Relaxed structures: I4/mmm NbPd3(112) on P42/mnm SnO2(100)

3 cells of NbPd3(112) on 5 of SnO2(100), with [11-1] along [010]; the film is strained by −2.1% and −3.1% in the plane and +2.1% along its normal. The learned potential PET-MAD placed the film on the substrate, for up to three pairs of terminations. DFT then relaxed up to 6 Å on each side of the interface, with the rest of the substrate held and the rest of the film rigid, and the same atoms of each slab alone.

The interface (18 Nb, 80 O, 54 Pd and 40 Sn atoms), relaxed in r2SCAN+rVV10:
192
Lattice="0 4.7519 0 -16.0241 0 0 0 0 46.08" pbc="T T F"
O -12.82 1.725 7.099
O -9.615 1.725 7.099
O -6.41 1.725 7.099
O -3.206 1.725 7.099
O -0.001 1.725 7.099
Sn -14.423 2.321 8.134
Sn -11.218 2.321 8.134
Sn -8.013 2.321 8.134
Sn -4.808 2.321 8.134
Sn -1.603 2.321 8.134
O -12.819 3.425 8.993
O -9.614 3.425 8.993
O -6.41 3.425 8.993
O -3.205 3.425 8.993
O 0 3.425 8.993
O -14.423 0.973 9.651
O -11.218 0.973 9.651
O -8.013 0.973 9.651
O -4.809 0.973 9.651
O -1.604 0.973 9.651
Sn -12.821 0.005 10.535
Sn -9.616 0.005 10.535
Sn -6.411 0.005 10.535
Sn -3.206 0.005 10.535
Sn -0.001 0.005 10.535
O -14.423 3.822 11.443
O -11.218 3.822 11.443
O -8.013 3.822 11.443
O -4.809 3.822 11.443
O -1.604 3.822 11.443
O -12.819 1.451 11.995
O -9.614 1.451 11.995
O -6.41 1.451 11.995
O -3.205 1.451 11.995
O 0 1.451 11.995
Sn -14.422 2.376 12.907
Sn -11.217 2.376 12.907
Sn -8.012 2.376 12.907
Sn -4.807 2.376 12.907
Sn -1.602 2.376 12.907
O -12.819 3.3 13.831
O -9.614 3.3 13.831
O -6.41 3.3 13.831
O -3.205 3.3 13.831
O 0 3.3 13.831
O -14.422 0.923 14.36
O -11.217 0.923 14.36
O -8.012 0.923 14.36
O -4.807 0.923 14.36
O -1.602 0.923 14.36
Sn -12.819 0 15.283
Sn -9.614 0 15.283
Sn -6.41 0 15.283
Sn -3.205 0 15.283
Sn 0 0 15.283
O -14.422 3.828 16.207
O -11.217 3.828 16.207
O -8.012 3.828 16.207
O -4.807 3.828 16.207
O -1.602 3.828 16.207
O -12.819 1.452 16.736
O -9.614 1.452 16.736
O -6.41 1.452 16.736
O -3.205 1.452 16.736
O 0 1.452 16.736
Sn -14.422 2.376 17.659
Sn -11.217 2.376 17.659
Sn -8.012 2.376 17.659
Sn -4.807 2.376 17.659
Sn -1.602 2.376 17.659
O -12.819 3.3 18.583
O -9.614 3.3 18.583
O -6.41 3.3 18.583
O -3.205 3.3 18.583
O 0 3.3 18.583
O -14.422 0.923 19.112
O -11.217 0.923 19.112
O -8.012 0.923 19.112
O -4.807 0.923 19.112
O -1.602 0.923 19.112
Sn -12.819 0 20.035
Sn -9.614 0 20.035
Sn -6.41 0 20.035
Sn -3.205 0 20.035
Sn 0 0 20.035
O -11.241 3.82 20.947
O -8.012 3.805 20.9
O -4.783 3.821 20.948
O -14.418 3.838 20.97
O -1.605 3.838 20.97
O -9.621 1.429 21.485
O -6.401 1.429 21.485
O -16.023 1.458 21.503
O -12.821 1.466 21.496
O -3.202 1.466 21.496
Sn -14.415 2.391 22.423
Sn -11.216 2.366 22.41
Sn -8.011 2.387 22.368
Sn -4.806 2.366 22.41
Sn -1.606 2.391 22.421
O -9.622 3.367 23.172
O -6.399 3.367 23.174
O 0.001 3.309 23.338
O -12.813 3.244 23.442
O -3.206 3.243 23.442
O -14.382 0.822 23.793
O -1.64 0.821 23.788
O -8.011 0.965 23.837
O -11.193 0.837 23.858
O -4.83 0.837 23.858
Sn -9.553 4.693 24.741
Sn -6.469 4.692 24.743
Sn -3.221 0.024 24.847
Sn 0 0.08 24.771
Sn -12.803 0.022 24.851
O -8.011 3.47 25.324
O -10.859 3.1 25.502
O -5.151 3.106 25.499
O -1.31 2.932 25.675
O -14.683 2.95 25.67
Nb -16.005 2.673 26.948
Nb -10.672 2.695 27.262
Nb -5.316 2.696 27.261
Pd -12.001 0.346 27.398
Pd -3.986 0.346 27.399
Pd -14.68 0.359 27.377
Pd -9.358 0.407 27.398
Pd -6.629 0.407 27.399
Pd -1.304 0.356 27.374
Pd -13.274 2.691 27.433
Pd -7.995 2.739 27.356
Pd -2.715 2.69 27.431
Pd -16.005 1.198 29.631
Nb -13.342 1.206 29.659
Pd -10.671 1.164 29.705
Nb -7.992 1.233 29.65
Pd -5.313 1.164 29.705
Nb -2.642 1.206 29.66
Pd -14.671 3.585 29.684
Pd -11.993 3.565 29.7
Pd -9.323 3.578 29.677
Pd -6.66 3.577 29.675
Pd -3.991 3.564 29.7
Pd -1.313 3.585 29.683
Nb -16.004 4.424 31.935
Pd -14.674 2.036 31.967
Pd -11.998 2.036 31.99
Pd -9.329 2.039 31.973
Pd -6.655 2.039 31.972
Pd -3.986 2.036 31.991
Pd -1.31 2.036 31.967
Pd -13.341 4.411 31.991
Nb -10.664 4.415 31.971
Pd -7.992 4.415 31.989
Nb -5.32 4.415 31.97
Pd -2.643 4.411 31.991
Pd -14.666 0.52 34.279
Pd -12.001 0.52 34.279
Pd -9.324 0.52 34.279
Pd -6.659 0.52 34.279
Pd -3.983 0.52 34.279
Pd -1.318 0.52 34.279
Pd -16.004 2.897 34.278
Nb -13.333 2.895 34.278
Pd -10.663 2.897 34.278
Nb -7.992 2.895 34.278
Pd -5.322 2.897 34.278
Nb -2.65 2.895 34.278
Pd -13.334 1.384 36.581
Pd -7.993 1.384 36.581
Pd -2.651 1.384 36.581
Pd -14.671 3.744 36.564
Pd -11.993 3.745 36.565
Pd -9.329 3.744 36.564
Pd -6.651 3.745 36.565
Pd -3.988 3.744 36.564
Pd -1.31 3.745 36.565
Nb -16.002 1.351 36.663
Nb -10.661 1.351 36.663
Nb -5.32 1.351 36.663
Nb -13.332 4.613 38.718
Nb -7.99 4.613 38.718
Nb -2.649 4.613 38.718
Pd -14.671 2.19 38.884
Pd -11.993 2.189 38.883
Pd -9.33 2.19 38.884
Pd -6.651 2.189 38.883
Pd -3.988 2.19 38.884
Pd -1.31 2.189 38.883
Pd -16.005 4.585 38.97
Pd -10.663 4.585 38.97
Pd -5.322 4.585 38.97

The strained slab of I4/mmm NbPd3(112) alone (18 Nb and 54 Pd atoms), relaxed in r2SCAN+rVV10:
72
Lattice="0 4.7519 0 -16.0241 0 0 0 0 25.6" pbc="T T F"
Pd -13.328 2.723 6.949
Pd -7.987 2.722 6.949
Pd -2.646 2.723 6.949
Pd -14.65 0.377 7.04
Pd -12.006 0.377 7.039
Pd -9.309 0.377 7.04
Pd -6.665 0.377 7.04
Pd -3.968 0.377 7.04
Pd -1.323 0.377 7.04
Nb -15.999 2.731 7.193
Nb -10.658 2.731 7.193
Nb -5.316 2.731 7.193
Nb -13.329 1.215 9.229
Nb -7.987 1.215 9.229
Nb -2.646 1.215 9.229
Pd -16 1.187 9.347
Pd -10.658 1.188 9.347
Pd -5.317 1.188 9.347
Pd -14.657 3.566 9.364
Pd -12 3.566 9.364
Pd -9.316 3.566 9.364
Pd -6.659 3.566 9.364
Pd -3.975 3.566 9.364
Pd -1.317 3.566 9.364
Pd -14.664 2.051 11.646
Pd -11.995 2.051 11.645
Pd -9.323 2.05 11.646
Pd -6.654 2.05 11.645
Pd -3.982 2.051 11.646
Pd -1.313 2.051 11.645
Nb -16 4.426 11.67
Pd -13.33 4.435 11.652
Nb -10.659 4.426 11.67
Pd -7.989 4.435 11.652
Nb -5.317 4.426 11.67
Pd -2.647 4.435 11.652
Pd -14.663 0.54 13.947
Pd -11.998 0.54 13.947
Pd -9.322 0.54 13.947
Pd -6.657 0.54 13.947
Pd -3.981 0.54 13.947
Pd -1.315 0.54 13.947
Pd -16.002 2.917 13.946
Nb -13.331 2.916 13.945
Pd -10.661 2.917 13.946
Nb -7.989 2.916 13.945
Pd -5.319 2.917 13.946
Nb -2.648 2.916 13.945
Pd -13.332 1.404 16.249
Pd -7.99 1.404 16.249
Pd -2.649 1.404 16.249
Pd -14.668 3.764 16.232
Pd -11.99 3.765 16.233
Pd -9.327 3.764 16.232
Pd -6.649 3.765 16.233
Pd -3.985 3.764 16.232
Pd -1.307 3.765 16.233
Nb -16 1.371 16.331
Nb -10.659 1.371 16.331
Nb -5.317 1.371 16.331
Nb -13.329 4.633 18.386
Nb -7.988 4.633 18.386
Nb -2.647 4.633 18.386
Pd -14.669 2.21 18.552
Pd -11.99 2.209 18.551
Pd -9.327 2.21 18.552
Pd -6.649 2.209 18.551
Pd -3.986 2.21 18.552
Pd -1.307 2.209 18.551
Pd -16.002 4.605 18.638
Pd -10.661 4.605 18.638
Pd -5.319 4.605 18.638
